Relaxed crystal structures

AgAs2O6 (C2/m), relaxed in r2SCAN:
{"group": "C2/m", "cell": {"a": 4.834, "b": 8.463, "c": 4.86, "beta": 95.48}, "sites": [["Ag", "2a", 0, 0, 0], ["As", "4h", 0, 0.3299, 0.5], ["O", "4i", 0.3566, 0, 0.2918], ["O", "8j", 0.2088, 0.1877, 0.7113]]}

Ag3Sb4O13 (R3m), relaxed in r2SCAN:
{"group": "R3m", "cell": {"a": 7.376, "c": 17.378}, "sites": [["Sb", "3a", 0, 0, 0], ["Sb", "9b", 0.8334, 0.1666, 0.1668], ["Ag", "9b", 0.1546, 0.8454, 0.3374], ["O", "3a", 0, 0, 0.3762], ["O", "9b", 0.1286, 0.8714, 0.198], ["O", "9b", 0.8689, 0.1311, 0.058], ["O", "9b", 0.8712, 0.1288, 0.8034], ["O", "9b", 0.1296, 0.8704, 0.9414]]}

Ag6O(AsO4)2 (I4/mmm), relaxed in r2SCAN:
{"group": "I4/mmm", "cell": {"a": 7.005, "c": 9.856}, "sites": [["Ag", "4e", 0, 0, 0.2678], ["Ag", "8h", 0.2223, 0.2223, 0], ["As", "4d", 0, 0.5, 0.25], ["O", "2a", 0, 0, 0], ["O", "16n", 0, 0.3033, 0.3505]]}

Ag2RuO2(AsO4) (C2/m), relaxed in r2SCAN:
{"group": "C2/m", "cell": {"a": 12.735, "b": 6.57, "c": 6.518, "beta": 80.3}, "sites": [["Ru", "4i", 0.0867, 0, 0.1381], ["As", "4i", 0.3435, 0, 0.8488], ["Ag", "8j", 0.3685, 0.2321, 0.3743], ["O", "4i", 0.1056, 0, 0.4025], ["O", "4i", 0.0648, 0, 0.8289], ["O", "4i", 0.2502, 0, 0.0677], ["O", "4i", 0.2948, 0, 0.6214], ["O", "8j", 0.427, 0.197, 0.8619]]}

Ag2IrO2(AsO4) (C2/m), relaxed in r2SCAN:
{"group": "C2/m", "cell": {"a": 12.749, "b": 6.544, "c": 6.498, "beta": 79.84}, "sites": [["Ir", "4i", 0.0878, 0, 0.1356], ["As", "4i", 0.3442, 0, 0.8502], ["Ag", "8j", 0.3686, 0.2266, 0.3714], ["O", "4i", 0.102, 0, 0.4067], ["O", "4i", 0.0695, 0, 0.8342], ["O", "4i", 0.2539, 0, 0.0764], ["O", "4i", 0.2925, 0, 0.6267], ["O", "8j", 0.4306, 0.1961, 0.8538]]}

Ag3IrO4 (P-1), relaxed in r2SCAN:
{"group": "P-1", "cell": {"a": 5.305, "b": 6.775, "c": 6.784, "alpha": 100.85, "beta": 96.72, "gamma": 110.77}, "sites": [["Ag", "2i", 0.0984, 0.3375, 0.035], ["Ag", "2i", 0.2159, 0.9709, 0.3807], ["Ag", "2i", 0.3469, 0.0714, 0.8184], ["Ir", "2i", 0.2796, 0.5274, 0.6183], ["O", "2i", 0.1256, 0.6418, 0.4079], ["O", "2i", 0.2708, 0.7525, 0.8418], ["O", "2i", 0.3355, 0.311, 0.3913], ["O", "2i", 0.3676, 0.385, 0.8123]]}

Ag2IrO2(AsO4) (P-1), relaxed in r2SCAN:
{"group": "P-1", "cell": {"a": 6.448, "b": 6.452, "c": 6.943, "alpha": 80.66, "beta": 68.62, "gamma": 88.48}, "sites": [["Ag", "2i", 0.0921, 0.1618, 0.2346], ["Ag", "2i", 0.368, 0.8987, 0.7121], ["Ir", "2i", 0.4039, 0.6328, 0.1798], ["As", "2i", 0.1602, 0.3594, 0.6744], ["O", "2i", 0.0987, 0.5672, 0.1828], ["O", "2i", 0.1731, 0.1368, 0.5721], ["O", "2i", 0.2768, 0.3112, 0.861], ["O", "2i", 0.2877, 0.5777, 0.5025], ["O", "2i", 0.3534, 0.9063, 0.1989], ["O", "2i", 0.4753, 0.3383, 0.1312]]}

Ag2RuO2(AsO4) (P-1), relaxed in r2SCAN:
{"group": "P-1", "cell": {"a": 6.416, "b": 6.502, "c": 6.954, "alpha": 80.71, "beta": 68.07, "gamma": 87.44}, "sites": [["Ag", "2i", 0.0826, 0.1635, 0.2439], ["Ag", "2i", 0.3731, 0.9153, 0.717], ["Ru", "2i", 0.3975, 0.636, 0.1737], ["As", "2i", 0.1721, 0.3677, 0.6678], ["O", "2i", 0.0909, 0.5452, 0.2037], ["O", "2i", 0.1824, 0.1467, 0.5663], ["O", "2i", 0.2831, 0.3102, 0.8567], ["O", "2i", 0.2979, 0.5818, 0.4946], ["O", "2i", 0.3315, 0.9028, 0.1919], ["O", "2i", 0.4938, 0.3363, 0.1225]]}

Ag2RuO2(AsO4) (P-1), relaxed in PBEsol:
{"group": "P-1", "cell": {"a": 6.406, "b": 6.348, "c": 6.923, "alpha": 80.49, "beta": 69.05, "gamma": 87.59}, "sites": [["Ag", "2i", 0.0887, 0.1585, 0.2338], ["Ag", "2i", 0.3705, 0.9045, 0.7106], ["Ru", "2i", 0.3996, 0.6342, 0.1764], ["As", "2i", 0.1696, 0.3669, 0.6673], ["O", "2i", 0.0914, 0.5387, 0.2073], ["O", "2i", 0.1775, 0.1374, 0.5658], ["O", "2i", 0.2812, 0.3054, 0.8608], ["O", "2i", 0.3037, 0.5855, 0.4935], ["O", "2i", 0.3384, 0.9085, 0.1862], ["O", "2i", 0.4946, 0.3412, 0.1243]]}

Ag2RhO2(AsO4) (P-1), relaxed in r2SCAN:
{"group": "P-1", "cell": {"a": 6.467, "b": 6.341, "c": 6.938, "alpha": 81.22, "beta": 68, "gamma": 89.41}, "sites": [["Ag", "2i", 0.1023, 0.1569, 0.2329], ["Ag", "2i", 0.3656, 0.8925, 0.715], ["Rh", "2i", 0.4067, 0.6341, 0.1781], ["As", "2i", 0.1585, 0.3592, 0.6775], ["O", "2i", 0.1011, 0.5689, 0.1807], ["O", "2i", 0.1707, 0.1295, 0.5764], ["O", "2i", 0.2737, 0.3086, 0.8626], ["O", "2i", 0.289, 0.5796, 0.503], ["O", "2i", 0.3653, 0.9118, 0.1977], ["O", "2i", 0.4706, 0.3339, 0.1322]]}

Ag2RuO2(AsO4) (P1), relaxed in r2SCAN:
{"group": "P1", "cell": {"a": 5.071, "b": 5.077, "c": 6.14, "alpha": 110.03, "beta": 93.54, "gamma": 119.54}, "sites": [["Ag", "1a", 0, 0, 0], ["Ag", "1a", 0.3201, 0.5448, 0.855], ["Ru", "1a", 0.8234, 0.5943, 0.416], ["As", "1a", 0.4958, 0.9441, 0.4372], ["O", "1a", 0.1087, 0.7847, 0.2365], ["O", "1a", 0.2412, 0.7692, 0.6159], ["O", "1a", 0.4612, 0.5468, 0.2362], ["O", "1a", 0.6016, 0.3703, 0.6151], ["O", "1a", 0.7036, 0.1371, 0.2397], ["O", "1a", 0.8429, 0.0058, 0.6178]]}

Ag2RuO2(AsO4) (P-1), relaxed in r2SCAN:
{"group": "P-1", "cell": {"a": 5.839, "b": 5.896, "c": 8.951, "alpha": 89.56, "beta": 77.04, "gamma": 65.42}, "sites": [["Ag", "2i", 0.2667, 0.1614, 0.6588], ["Ag", "2i", 0.425, 0.5454, 0.3046], ["Ru", "1a", 0, 0, 0], ["Ru", "1c", 0, 0.5, 0], ["As", "2i", 0.0766, 0.2116, 0.3108], ["O", "2i", 0.1247, 0.4335, 0.1954], ["O", "2i", 0.1336, 0.9512, 0.1953], ["O", "2i", 0.2229, 0.1595, 0.9129], ["O", "2i", 0.2248, 0.6683, 0.5759], ["O", "2i", 0.2318, 0.6549, 0.9237], ["O", "2i", 0.3084, 0.1358, 0.4068]]}
